Relaxed structures from a DFT study of the intrinsic stacking fault on (111) in a random zinc-blende GaAs0.75P0.25 alloy

They can include metastable forms and reference structures, such as a clean host or a free molecule. Learned potentials proposed many of the starting structures, and made any amorphous part.

The alloy (54 As, 72 Ga and 18 P atoms), relaxed in r2SCAN:
144
Lattice="11.9064 -6.8742 0 0 13.7483 0 -1.9844 1.1457 19.4757" pbc="T T T"
Ga 7.937 -4.566 0.418
Ga 5.965 -1.141 0.398
Ga 9.999 -1.118 0.397
Ga 0.001 2.228 0.375
Ga 7.952 2.299 0.418
Ga 5.936 5.74 0.414
Ga 9.975 5.756 0.385
Ga 0.054 9.113 0.373
Ga 3.91 9.188 0.449
Ga 1.927 12.564 0.368
Ga 3.965 2.303 0.485
Ga 1.927 5.75 0.486
As 1.991 -1.149 2.827
As 0.027 2.298 2.836
As 9.931 5.73 2.843
As 0.035 9.12 2.843
P 3.95 9.143 2.848
As 5.934 -1.139 2.851
As 9.962 -1.14 2.854
P 3.961 2.326 2.876
As 7.909 2.296 2.871
P 1.989 5.739 2.883
As 5.906 5.728 2.871
As 7.921 9.169 2.865
Ga 3.953 0.077 3.638
Ga 2.028 3.481 3.647
Ga 2.034 10.289 3.638
Ga 5.881 10.285 3.641
Ga 9.932 -3.438 3.665
Ga 0.014 0.003 3.675
Ga 7.948 -0.013 3.661
Ga 5.893 3.426 3.716
Ga 9.939 3.418 3.651
Ga 0.059 6.829 3.732
Ga 3.911 6.901 3.682
Ga 7.922 6.86 3.663
As 9.942 -3.421 6.107
As 0.008 0.008 6.113
As 3.97 0.037 6.09
As 7.949 0.011 6.096
As 9.916 3.413 6.095
As 2.001 3.479 6.112
P 5.923 3.454 6.099
As 7.905 6.847 6.101
P 0.03 6.86 6.111
P 3.946 6.855 6.073
As 1.993 10.282 6.08
As 5.934 10.291 6.088
Ga 3.966 -2.276 6.899
Ga 7.932 -2.295 6.905
Ga 9.989 1.102 6.893
Ga 5.965 1.216 6.892
Ga 7.881 4.528 6.891
Ga 4.013 4.622 6.924
Ga 1.997 7.958 6.87
Ga 5.875 7.977 6.878
Ga 9.901 8.015 6.909
Ga 0.001 11.445 6.898
Ga 1.987 1.178 6.956
Ga 0.01 4.641 6.957
As 9.937 -5.717 9.343
As 3.964 -2.262 9.34
As 9.939 1.114 9.348
P 1.986 1.189 9.326
As 5.946 1.174 9.339
P 0.021 4.582 9.341
P 3.957 4.586 9.316
As 7.901 4.56 9.348
As 1.995 7.986 9.316
As 5.929 7.986 9.328
As 0.015 11.464 9.337
As 7.971 -2.285 9.351
Ga 1.982 -1.055 10.125
Ga 0.049 2.327 10.096
Ga 3.923 2.335 10.086
Ga 1.987 5.67 10.104
Ga 9.908 5.722 10.134
Ga 0.017 9.152 10.146
Ga 3.963 9.175 10.146
Ga 7.919 9.158 10.142
Ga 9.998 -1.18 10.208
Ga 5.971 -1.132 10.155
Ga 7.951 2.272 10.213
Ga 5.884 5.687 10.187
As -0.004 2.308 12.55
As 3.987 2.318 12.536
As 1.977 -1.126 12.57
As 5.991 -1.123 12.602
P 9.927 -1.135 12.596
P 7.949 2.279 12.591
As 1.975 5.724 12.559
P 5.948 5.711 12.563
As 9.89 5.707 12.577
As -0.022 9.134 12.588
As 3.973 9.159 12.589
As 7.92 9.173 12.585
Ga 6.01 3.457 13.328
Ga 5.947 -3.421 13.443
Ga 9.918 -3.385 13.366
Ga 3.982 0.022 13.376
Ga 8.002 0.035 13.411
Ga 1.993 3.436 13.381
Ga 9.879 3.4 13.384
Ga -0.04 6.833 13.428
Ga 4.005 6.831 13.362
Ga 7.882 6.853 13.357
Ga 1.964 10.306 13.384
Ga -0.028 13.753 13.395
P 5.957 -3.416 15.815
As 9.913 -3.408 15.814
As 3.997 -0.005 15.816
P 7.977 -0.007 15.801
As 5.972 3.426 15.778
As 9.927 3.393 15.838
As 1.976 3.454 15.816
P -0.028 6.864 15.814
As 3.959 6.884 15.807
As 7.921 6.887 15.807
As 1.98 10.3 15.825
As -0.005 13.744 15.845
Ga 7.891 -2.256 16.577
Ga 6.033 1.118 16.587
Ga 1.998 1.157 16.645
Ga -0.004 4.643 16.633
Ga 3.983 4.578 16.625
Ga 7.941 4.58 16.631
Ga 1.912 7.984 16.607
Ga 5.942 8.089 16.61
Ga 4.007 11.423 16.612
Ga 9.912 -5.712 16.668
Ga 9.929 1.072 16.663
Ga 0.001 11.442 16.699
As 7.948 -2.283 19.041
As 1.961 1.148 19.094
As 5.994 1.145 19.05
P 9.949 1.135 19.064
As -0.006 4.598 19.097
As 3.967 4.58 19.08
As 7.976 4.58 19.079
As 1.934 8.026 19.079
As 5.961 8.031 19.065
P 9.927 8.006 19.055
P -0.012 11.446 19.089
As 3.944 11.448 19.071

The alloy (54 As, 72 Ga and 18 P atoms), relaxed in r2SCAN:
144
Lattice="11.9064 -6.8742 0 0 13.7483 0 0 -2.2914 19.476" pbc="T T T"
Ga 7.932 -4.563 0.418
Ga 9.982 -1.116 0.402
Ga 0.004 2.226 0.374
Ga 7.953 2.292 0.425
Ga 1.925 5.736 0.41
Ga 9.973 5.756 0.387
Ga 0.053 9.121 0.359
Ga 3.911 9.201 0.37
Ga 1.928 12.564 0.374
Ga 5.97 -1.133 0.476
Ga 3.96 2.299 0.496
Ga 5.942 5.735 0.475
As 2.003 -1.135 2.836
As 0.025 2.28 2.838
As 9.911 5.731 2.844
As 0.014 9.148 2.826
As 3.981 9.175 2.827
As 7.914 -4.574 2.865
P 5.955 -1.111 2.87
As 9.906 -1.138 2.861
P 3.983 2.301 2.889
As 7.897 2.284 2.878
As 2.001 5.698 2.867
P 5.941 5.705 2.866
Ga 5.938 -3.353 3.648
Ga 4.016 0.04 3.642
Ga 9.917 3.419 3.648
Ga 7.875 6.846 3.643
Ga 4.018 6.86 3.632
Ga 9.934 -3.448 3.655
Ga 0.003 -0.005 3.677
Ga 7.887 -0.017 3.715
Ga 2.034 3.387 3.71
Ga 5.904 3.46 3.692
Ga 0.009 6.858 3.683
Ga 1.994 10.312 3.666
As 5.955 -3.399 6.097
As 9.935 -3.425 6.092
As 0.019 0.014 6.115
As 3.986 0.039 6.109
P 7.911 0.014 6.099
As 11.897 -0.023 6.117
P 2.011 3.42 6.097
P 5.934 3.416 6.078
As 9.894 3.41 6.091
As 3.977 6.846 6.076
As 7.924 6.853 6.089
As 1.99 10.318 6.107
Ga 9.917 -5.728 6.908
Ga 7.952 -2.222 6.894
Ga 9.862 1.096 6.897
Ga 5.998 1.182 6.922
Ga 0.068 4.536 6.895
Ga 3.978 4.52 6.862
Ga 7.865 4.539 6.877
Ga 11.886 4.576 6.911
Ga 1.987 8.01 6.901
Ga 5.952 8.033 6.896
Ga 3.968 -2.26 6.956
Ga 1.995 1.205 6.953
As 7.93 -2.262 9.34
P 3.968 -2.246 9.325
P 2.004 1.149 9.338
P 5.94 1.152 9.315
As 0.016 4.553 9.35
As 3.976 4.551 9.31
As 7.913 4.55 9.327
As 1.997 8.031 9.34
As 5.947 8.052 9.338
As 0.013 11.472 9.345
As 9.953 -5.718 9.353
As 9.883 1.128 9.353
Ga 2.033 -1.107 10.095
Ga 5.906 -1.1 10.082
Ga 3.971 2.234 10.103
Ga 11.892 2.289 10.139
Ga 2.001 5.717 10.147
Ga 5.945 5.739 10.142
Ga 9.902 5.723 10.141
Ga 3.965 9.258 10.126
Ga 7.953 -4.568 10.156
Ga 9.933 -1.163 10.213
Ga 0.076 2.259 10.21
Ga 7.868 2.252 10.189
As 1.984 -1.129 12.549
As 5.975 -1.121 12.531
As 7.976 -4.565 12.604
P 9.933 -1.162 12.591
P 0.005 2.3 12.598
As 3.961 2.282 12.559
P 7.935 2.269 12.565
As 11.877 2.269 12.581
As 1.966 5.695 12.588
As 5.96 5.717 12.587
As 9.905 5.733 12.583
As 3.964 9.181 12.57
Ga 7.994 0.017 13.332
Ga 11.901 -6.826 13.364
Ga 5.966 -3.415 13.371
Ga 9.984 -3.404 13.411
Ga 3.983 -0.005 13.383
Ga 11.863 -0.04 13.38
Ga 1.945 3.394 13.43
Ga 5.993 3.39 13.358
Ga 9.867 3.415 13.361
Ga 3.952 6.867 13.388
Ga 7.932 6.886 13.446
Ga 1.96 10.319 13.394
As 11.892 -6.847 15.81
As 5.979 -3.436 15.809
P 9.954 -3.443 15.802
As 3.968 0.012 15.819
As 7.951 -0.01 15.785
P 1.956 3.427 15.815
As 5.948 3.444 15.802
As 9.902 3.453 15.812
As -0.001 6.832 15.83
As 3.969 6.866 15.829
P 7.941 6.894 15.819
As 1.982 10.317 15.844
Ga 9.875 -5.693 16.58
Ga 8.01 -2.32 16.593
Ga 5.966 1.147 16.639
Ga 9.922 1.145 16.63
Ga 1.981 1.196 16.615
Ga 3.907 4.541 16.6
Ga 7.921 4.651 16.62
Ga 5.998 8.001 16.61
Ga 3.989 -2.283 16.661
Ga -0.001 4.511 16.656
Ga 11.895 4.6 16.671
Ga 1.979 8.011 16.68
As 9.932 -5.72 19.046
As 3.957 -2.296 19.117
As 7.964 -2.295 19.059
As 1.98 1.141 19.072
As 5.95 1.146 19.101
As 9.954 1.144 19.076
P 0.012 4.575 19.055
As 3.937 4.58 19.067
As 7.938 4.592 19.079
P 1.962 8.019 19.063
As 5.94 8.038 19.068
P 0.005 11.442 19.059

The alloy (54 As, 72 Ga and 18 P atoms), relaxed in r2SCAN:
144
Lattice="11.9064 -6.8742 0 0 13.7483 0 1.9844 1.1457 19.4761" pbc="T T T"
Ga 11.902 -4.651 0.373
Ga 5.97 -1.14 0.392
Ga 9.988 -1.12 0.395
Ga 3.964 2.296 0.409
Ga 1.933 5.748 0.401
Ga 9.966 5.752 0.401
Ga 0.043 9.125 0.369
Ga 3.911 9.187 0.386
Ga 1.925 12.56 0.37
Ga 7.963 2.305 0.488
Ga 5.943 5.749 0.489
Ga 7.935 9.174 0.491
As 11.888 -4.598 2.835
As 5.98 -1.138 2.843
As 9.912 -1.139 2.849
As 11.886 2.283 2.839
As 1.977 12.59 2.833
As 3.998 2.313 2.86
P 7.936 2.324 2.877
As 2.001 5.733 2.856
P 5.968 5.742 2.885
As 9.885 5.727 2.862
As 3.989 9.139 2.85
P 7.93 9.143 2.876
Ga 9.866 -3.465 3.641
Ga 6.005 10.294 3.637
Ga 3.977 0 3.653
Ga 11.913 -0.009 3.676
Ga 7.937 0.081 3.652
Ga 1.979 3.434 3.661
Ga 9.876 3.421 3.699
Ga 6.007 3.486 3.656
Ga 4.02 6.833 3.709
Ga 7.891 6.896 3.689
Ga 11.89 6.855 3.673
Ga 1.987 10.289 3.665
As 9.911 -3.456 6.088
As 3.973 0.005 6.098
As 7.946 0.038 6.1
As 11.917 0.015 6.107
As 1.999 3.453 6.105
As 5.975 3.48 6.118
P 9.898 3.453 6.089
As 11.876 6.848 6.108
P 3.997 6.859 6.096
P 7.92 6.852 6.077
As 1.973 10.286 6.104
As 5.961 10.281 6.079
Ga 7.937 -2.279 6.896
Ga 11.902 -2.292 6.912
Ga 1.966 1.142 6.909
Ga 9.936 1.221 6.9
Ga 11.847 4.528 6.896
Ga 3.977 4.642 6.949
Ga 7.988 4.62 6.924
Ga 2.053 7.975 6.895
Ga 5.964 7.955 6.864
Ga 9.846 7.979 6.88
Ga 3.968 11.446 6.896
Ga 5.952 1.175 6.95
As 7.93 -2.263 9.338
As 1.998 1.158 9.343
P 5.95 1.188 9.322
As 9.912 1.175 9.344
P 3.985 4.584 9.336
P 7.925 4.585 9.316
As 5.959 7.985 9.311
As 9.893 7.986 9.329
As 3.978 11.466 9.336
As 11.937 -2.285 9.356
As 11.865 4.559 9.351
As 1.999 7.988 9.35
Ga 11.885 -4.592 10.14
Ga 5.948 -1.055 10.124
Ga 4.017 2.329 10.097
Ga 7.887 2.334 10.085
Ga 5.954 5.669 10.101
Ga 3.984 9.153 10.146
Ga 7.927 9.174 10.145
Ga 1.966 12.597 10.134
Ga 9.936 -1.133 10.155
Ga 11.918 2.271 10.216
Ga 2.059 5.694 10.211
Ga 9.852 5.687 10.188
As 7.959 2.317 12.535
As 11.891 -4.578 12.582
As 5.95 -1.125 12.569
As 9.964 -1.126 12.602
As 3.971 2.313 12.552
P 11.92 2.277 12.594
P 1.992 5.74 12.599
As 5.948 5.724 12.558
P 9.922 5.71 12.563
As 3.951 9.138 12.588
As 7.945 9.158 12.589
As 1.952 12.583 12.576
Ga 9.98 3.457 13.326
Ga 9.919 -3.424 13.442
Ga 3.941 0.007 13.388
Ga 7.955 0.021 13.376
Ga 11.97 0.033 13.416
Ga 5.971 3.439 13.387
Ga 1.978 3.487 13.365
Ga 3.931 6.836 13.427
Ga 7.98 6.83 13.358
Ga 11.851 6.854 13.365
Ga 1.942 10.276 13.382
Ga 5.937 10.309 13.387
P 9.927 -3.421 15.815
As 3.957 -0.002 15.835
As 7.971 -0.007 15.816
P 11.938 -0.009 15.808
As 9.938 3.429 15.776
As 1.963 3.461 15.812
As 5.955 3.456 15.823
P 3.939 6.868 15.811
As 7.937 6.883 15.802
As 11.882 6.889 15.818
As 1.981 10.271 15.833
As 5.952 10.302 15.828
Ga 7.987 -2.327 16.615
Ga 11.851 -2.259 16.59
Ga 5.965 1.147 16.631
Ga 10 1.129 16.595
Ga 3.957 4.637 16.607
Ga 7.964 4.588 16.643
Ga 11.901 4.581 16.636
Ga 5.893 7.977 16.594
Ga 9.905 8.093 16.63
Ga 1.97 1.159 16.674
Ga 1.984 7.951 16.655
Ga 3.963 11.444 16.687
As 7.934 -2.303 19.075
As 11.901 -2.291 19.06
P 1.983 1.125 19.064
As 5.929 1.13 19.075
As 9.961 1.165 19.061
As 3.95 4.586 19.059
As 7.958 4.594 19.105
As 11.932 4.582 19.085
P 1.998 8.018 19.053
As 5.928 8.017 19.06
As 9.923 8.036 19.094
P 3.947 11.447 19.074

The alloy (54 As, 72 Ga and 18 P atoms), relaxed in r2SCAN:
144
Lattice="11.9064 -6.8742 0 0 13.7483 0 0 -2.2914 19.476" pbc="T T T"
Ga 1.925 8.051 0.347
Ga 9.981 -5.743 0.363
Ga 7.934 -2.294 0.407
Ga 1.931 1.136 0.374
Ga 9.976 1.114 0.373
Ga 7.946 4.575 0.397
Ga 0.007 4.651 0.373
Ga 5.946 8.013 0.448
Ga 3.911 11.413 0.363
Ga 0.05 11.495 0.35
Ga 5.962 1.131 0.476
Ga 3.96 4.572 0.486
As 9.918 -5.726 2.819
As 3.979 -2.296 2.821
As 9.902 1.134 2.835
As 2.009 1.169 2.837
As 0.03 4.593 2.832
As 7.895 4.578 2.849
As 1.997 8.011 2.81
P 5.942 7.999 2.834
As 0.01 11.472 2.815
As 7.916 -2.283 2.86
P 5.952 1.153 2.871
P 3.987 4.565 2.878
Ga 5.94 -3.51 3.637
Ga 9.934 -3.424 3.642
Ga 4.019 0.017 3.65
Ga 9.916 3.445 3.636
Ga 4.015 6.836 3.605
Ga 7.889 6.899 3.628
Ga 0.014 0.019 3.667
Ga 7.878 0.032 3.707
Ga 5.906 3.395 3.685
Ga 2.036 3.469 3.699
Ga 0 6.881 3.667
Ga 1.993 10.312 3.655
As 5.955 -3.423 6.098
As 9.938 -3.421 6.092
As 0.018 0.02 6.117
As 3.989 0.035 6.123
P 7.909 0.025 6.102
As 11.895 -0.019 6.115
P 2.011 3.433 6.098
P 5.934 3.402 6.083
As 9.893 3.415 6.091
As 3.976 6.844 6.067
As 7.926 6.865 6.089
As 1.987 10.316 6.107
Ga 9.917 -5.723 6.917
Ga 7.949 -2.222 6.883
Ga 9.862 1.101 6.903
Ga 5.998 1.179 6.943
Ga 0.068 4.542 6.902
Ga 3.981 4.52 6.864
Ga 7.863 4.542 6.872
Ga 11.885 4.579 6.912
Ga 1.987 8.008 6.903
Ga 5.949 8.023 6.915
Ga 3.969 -2.271 6.955
Ga 1.996 1.21 6.951
P 3.969 -2.253 9.326
As 7.927 -2.264 9.333
P 5.94 1.146 9.33
P 2.004 1.151 9.338
As 3.978 4.549 9.313
As 7.912 4.55 9.326
As 1.998 8.028 9.342
As 0.014 11.471 9.344
As 9.955 -5.718 9.36
As 9.883 1.128 9.356
As 0.015 4.554 9.355
As 5.945 8.041 9.353
Ga 2.034 -1.106 10.093
Ga 5.905 -1.106 10.09
Ga 3.969 2.234 10.109
Ga 11.892 2.289 10.138
Ga 2.002 5.716 10.148
Ga 9.902 5.722 10.142
Ga 3.965 9.254 10.133
Ga 7.952 -4.568 10.155
Ga 9.929 -1.163 10.213
Ga 0.077 2.26 10.215
Ga 7.868 2.253 10.193
Ga 5.946 5.731 10.154
As 1.983 -1.124 12.547
As 5.974 -1.122 12.539
As 7.976 -4.561 12.603
P 9.931 -1.156 12.591
P 0.007 2.307 12.602
As 3.96 2.288 12.564
P 7.936 2.275 12.57
As 11.877 2.275 12.58
As 1.965 5.7 12.589
As 5.96 5.717 12.598
As 9.908 5.737 12.584
As 3.963 9.182 12.577
Ga 7.992 0.02 13.335
Ga 11.903 -6.82 13.367
Ga 5.967 -3.418 13.38
Ga 9.982 -3.399 13.412
Ga 3.982 -0.002 13.384
Ga 11.862 -0.034 13.379
Ga 1.947 3.401 13.434
Ga 5.992 3.389 13.369
Ga 9.868 3.42 13.366
Ga 3.951 6.866 13.395
Ga 7.934 6.889 13.444
Ga 1.958 10.322 13.394
As 11.895 -6.843 15.815
As 5.98 -3.454 15.819
P 9.951 -3.441 15.802
As 3.962 0.009 15.82
As 7.952 -0.013 15.788
P 1.955 3.434 15.82
As 5.95 3.434 15.813
As 9.908 3.454 15.817
As -0.001 6.835 15.83
As 3.965 6.854 15.838
P 7.947 6.889 15.816
As 1.979 10.313 15.843
Ga 9.875 -5.688 16.578
Ga 11.9 -2.356 16.649
Ga 3.988 -2.291 16.645
Ga 8.004 -2.322 16.592
Ga 5.964 1.133 16.639
Ga 9.922 1.146 16.628
Ga 1.981 1.208 16.614
Ga 3.911 4.532 16.612
Ga 7.925 4.649 16.614
Ga 5.999 7.973 16.61
Ga 11.901 4.606 16.67
Ga 1.978 8.011 16.678
As 9.933 -5.712 19.031
As 7.955 -2.292 19.047
P 0.006 4.589 19.033
P 1.961 8.018 19.049
P 0.008 11.455 19.046
As 3.958 -2.299 19.083
As 5.945 1.132 19.089
As 9.954 1.145 19.063
As 1.979 1.162 19.058
As 3.942 4.573 19.072
As 7.946 4.595 19.059
As 5.945 8.006 19.056

The alloy (54 As, 72 Ga and 18 P atoms), relaxed in r2SCAN:
144
Lattice="11.9064 -6.8742 0 0 13.7483 0 1.9844 1.1457 19.4762" pbc="T T T"
Ga 7.935 -2.3 0.396
Ga 11.904 -2.22 0.362
Ga 1.927 1.131 0.367
Ga 9.981 1.127 0.376
Ga 7.957 4.58 0.409
Ga 1.934 8.045 0.354
Ga 9.973 8.001 0.375
Ga 3.911 11.408 0.362
Ga 0.045 11.488 0.357
Ga 5.958 1.134 0.454
Ga 3.962 4.587 0.473
Ga 5.946 8.001 0.474
As 7.917 -2.29 2.843
As 11.923 -2.276 2.817
As 2.002 1.163 2.826
P 5.947 1.162 2.841
As 9.911 1.156 2.839
As 11.906 4.587 2.824
As 2.01 8.002 2.822
As 9.905 8.016 2.837
As 3.977 11.443 2.818
P 3.993 4.587 2.86
As 7.91 4.583 2.866
P 5.942 7.98 2.87
Ga 9.932 -3.425 3.649
Ga 4.024 0.017 3.619
Ga 7.877 0.035 3.642
Ga 5.904 3.407 3.647
Ga 2.042 3.483 3.629
Ga 5.945 10.233 3.627
Ga 11.909 0.01 3.659
Ga 9.913 3.453 3.709
Ga 4.013 6.829 3.681
Ga 7.89 6.888 3.698
Ga 11.913 6.883 3.663
Ga 1.987 10.304 3.655
As 9.921 -3.45 6.103
As 3.982 0.007 6.083
As 7.934 0.036 6.102
As 11.919 0.017 6.103
As 2.008 3.462 6.091
As 5.958 3.465 6.121
P 9.904 3.46 6.103
P 3.994 6.856 6.088
P 7.92 6.853 6.092
As 11.878 6.851 6.11
As 1.972 10.287 6.106
As 5.954 10.272 6.081
Ga 7.934 -2.282 6.896
Ga 11.912 -2.287 6.918
Ga 1.974 1.147 6.895
Ga 9.934 1.22 6.895
Ga 11.853 4.533 6.91
Ga 7.981 4.615 6.92
Ga 2.055 7.975 6.897
Ga 5.958 7.95 6.871
Ga 9.85 7.981 6.89
Ga 3.967 11.448 6.896
Ga 5.947 1.169 6.97
Ga 3.974 4.643 6.959
As 7.93 -2.266 9.34
As 2.003 1.163 9.333
P 5.951 1.185 9.336
As 9.911 1.174 9.341
P 3.987 4.587 9.344
P 7.922 4.582 9.317
As 5.959 7.983 9.317
As 9.898 7.988 9.337
As 3.98 11.469 9.337
As 11.945 -2.28 9.361
As 11.87 4.565 9.361
As 2.001 7.99 9.352
Ga 11.892 -4.589 10.141
Ga 5.949 -1.059 10.132
Ga 4.017 2.331 10.1
Ga 7.888 2.332 10.091
Ga 5.955 5.668 10.109
Ga 3.985 9.155 10.147
Ga 7.927 9.172 10.149
Ga 1.971 12.605 10.136
Ga 9.937 -1.134 10.153
Ga 11.917 2.272 10.215
Ga 2.063 5.699 10.22
Ga 9.849 5.686 10.19
As 7.955 2.312 12.541
As 11.892 -4.577 12.584
As 5.945 -1.132 12.576
As 9.959 -1.128 12.601
As 3.966 2.31 12.553
P 11.914 2.277 12.592
P 1.99 5.741 12.606
As 5.944 5.72 12.564
P 9.918 5.707 12.567
As 3.947 9.135 12.588
As 7.94 9.154 12.593
As 1.952 12.585 12.578
Ga 9.975 3.454 13.334
Ga 9.917 -3.426 13.441
Ga 3.94 0.007 13.397
Ga 7.951 0.015 13.381
Ga 11.966 0.035 13.413
Ga 5.966 3.434 13.389
Ga 1.98 3.488 13.371
Ga 3.931 6.837 13.435
Ga 7.976 6.826 13.363
Ga 11.849 6.855 13.363
Ga 1.939 10.277 13.377
Ga 5.933 10.302 13.394
P 9.932 -3.421 15.814
As 3.963 0.004 15.846
As 7.968 -0.017 15.822
P 11.938 -0.002 15.804
As 9.938 3.426 15.786
As 1.976 3.469 15.818
As 5.951 3.451 15.824
P 3.942 6.876 15.821
As 7.937 6.877 15.808
As 11.891 6.895 15.815
As 1.985 10.277 15.828
As 5.949 10.298 15.835
Ga 7.984 -2.34 16.614
Ga 11.86 -2.252 16.575
Ga 5.973 1.147 16.641
Ga 9.992 1.118 16.594
Ga 3.968 4.648 16.617
Ga 7.954 4.578 16.639
Ga 11.907 4.588 16.622
Ga 1.98 7.961 16.65
Ga 5.899 7.976 16.606
Ga 9.909 8.089 16.616
Ga 1.977 1.169 16.674
Ga 3.962 11.449 16.683
As 11.915 -2.283 19.025
As 9.945 1.146 19.049
P 1.992 8.032 19.034
As 7.927 -2.319 19.062
P 1.985 1.139 19.052
As 5.938 1.133 19.076
As 3.963 4.6 19.061
As 7.936 4.579 19.088
As 11.937 4.586 19.056
As 5.931 8.018 19.065
As 9.927 8.031 19.064
P 3.943 11.45 19.056

The alloy (54 As, 72 Ga and 18 P atoms), relaxed in r2SCAN:
144
Lattice="11.9064 -6.8742 0 0 13.7483 0 -1.9844 1.1457 19.4759" pbc="T T T"
Ga 0.051 11.495 0.347
Ga 9.98 -5.743 0.368
Ga 7.935 -2.304 0.394
Ga 1.928 1.136 0.366
Ga 9.99 1.114 0.373
Ga 7.948 4.573 0.396
Ga 0.002 4.66 0.376
Ga 1.926 8.042 0.369
Ga 3.912 11.411 0.362
Ga 5.958 1.138 0.464
Ga 3.963 4.583 0.484
Ga 5.938 8.006 0.46
As 9.916 -5.724 2.827
As 7.918 -2.297 2.841
As 9.927 1.134 2.835
As 2.003 1.172 2.825
As 0.022 4.608 2.837
As 7.897 4.575 2.848
As 1.996 7.995 2.843
P 5.929 7.988 2.85
As 3.981 11.447 2.818
As 0.01 11.473 2.81
P 5.946 1.166 2.855
P 3.991 4.58 2.876
Ga 4.015 0.021 3.625
Ga 7.883 0.029 3.631
Ga 9.918 3.445 3.637
Ga 7.885 6.894 3.628
Ga 5.944 10.232 3.632
Ga 1.99 10.309 3.648
Ga 9.936 -3.419 3.652
Ga 0.014 0.018 3.666
Ga 5.901 3.409 3.687
Ga 2.037 3.482 3.657
Ga 4.013 6.829 3.677
Ga 0 6.876 3.738
As 9.942 -3.416 6.106
As 0.006 0.008 6.115
As 3.98 0.029 6.09
As 7.941 0.02 6.084
P 5.924 3.448 6.089
As 9.912 3.418 6.094
As 2.004 3.48 6.128
P 3.964 6.84 6.079
P 0.02 6.866 6.124
As 7.901 6.855 6.086
As 1.985 10.283 6.095
As 5.945 10.281 6.091
Ga 3.972 -2.283 6.899
Ga 7.932 -2.288 6.905
Ga 9.979 1.11 6.9
Ga 5.966 1.216 6.901
Ga 7.877 4.534 6.885
Ga 4.021 4.614 6.936
Ga 2.002 7.952 6.862
Ga 5.881 7.973 6.897
Ga 9.898 8.019 6.905
Ga -0.006 11.448 6.912
Ga 1.99 1.172 6.955
Ga 0.007 4.644 6.963
As 9.933 -5.714 9.34
As 3.965 -2.266 9.341
P 1.987 1.185 9.326
As 5.943 1.175 9.345
P 0.019 4.585 9.346
P 3.959 4.583 9.326
As 7.898 4.565 9.345
As 1.997 7.983 9.311
As 5.929 7.986 9.342
As 0.008 11.467 9.347
As 7.97 -2.279 9.352
As 9.931 1.118 9.353
Ga 1.983 -1.058 10.128
Ga 0.049 2.326 10.094
Ga 3.92 2.332 10.094
Ga 1.988 5.669 10.108
Ga 9.902 5.727 10.138
Ga 0.017 9.15 10.142
Ga 7.92 9.162 10.143
Ga 9.997 -1.176 10.214
Ga 5.969 -1.132 10.157
Ga 7.946 2.278 10.216
Ga 5.886 5.685 10.196
Ga 3.961 9.173 10.152
As 0.001 2.307 12.548
As 3.99 2.312 12.543
As 7.927 -4.576 12.586
As 1.982 -1.132 12.574
As 5.994 -1.128 12.604
P 9.929 -1.133 12.601
P 7.948 2.28 12.593
As 1.979 5.72 12.563
P 5.954 5.707 12.572
As 9.891 5.71 12.579
As -0.018 9.133 12.584
As 3.977 9.154 12.596
Ga 6.009 3.454 13.339
Ga 5.952 -3.425 13.445
Ga 9.922 -3.385 13.367
Ga 3.984 0.016 13.381
Ga 7.999 0.036 13.412
Ga 1.997 3.433 13.386
Ga 9.88 3.402 13.377
Ga -0.036 6.835 13.43
Ga 4.009 6.826 13.366
Ga 7.884 6.855 13.367
Ga 1.966 10.301 13.391
Ga -0.025 13.754 13.394
P 5.961 -3.42 15.817
As 9.911 -3.403 15.814
As 3.995 -0.015 15.821
P 7.965 0 15.804
As 5.965 3.426 15.79
As 9.92 3.402 15.828
As 1.974 3.45 15.822
P -0.031 6.874 15.816
As 3.963 6.878 15.811
As 7.919 6.894 15.818
As 1.977 10.296 15.834
As -0.008 13.749 15.845
Ga 7.892 -2.249 16.575
Ga 2.001 1.147 16.642
Ga 6.02 1.118 16.598
Ga 9.917 1.085 16.645
Ga -0.005 4.65 16.619
Ga 3.977 4.576 16.635
Ga 7.936 4.585 16.627
Ga 1.923 7.975 16.608
Ga 5.938 8.089 16.619
Ga 4.012 11.41 16.609
Ga 9.914 -5.703 16.668
Ga -0.008 11.446 16.685
P 9.927 -5.732 19.043
As 7.953 -2.278 19.026
P 9.935 1.153 19.028
As 1.972 1.135 19.079
As 5.975 1.146 19.054
As -0.006 4.604 19.065
As 3.96 4.575 19.083
As 7.971 4.581 19.061
As 1.955 8.014 19.07
As 5.959 8.032 19.066
P -0.023 11.446 19.058
As 3.958 11.434 19.055
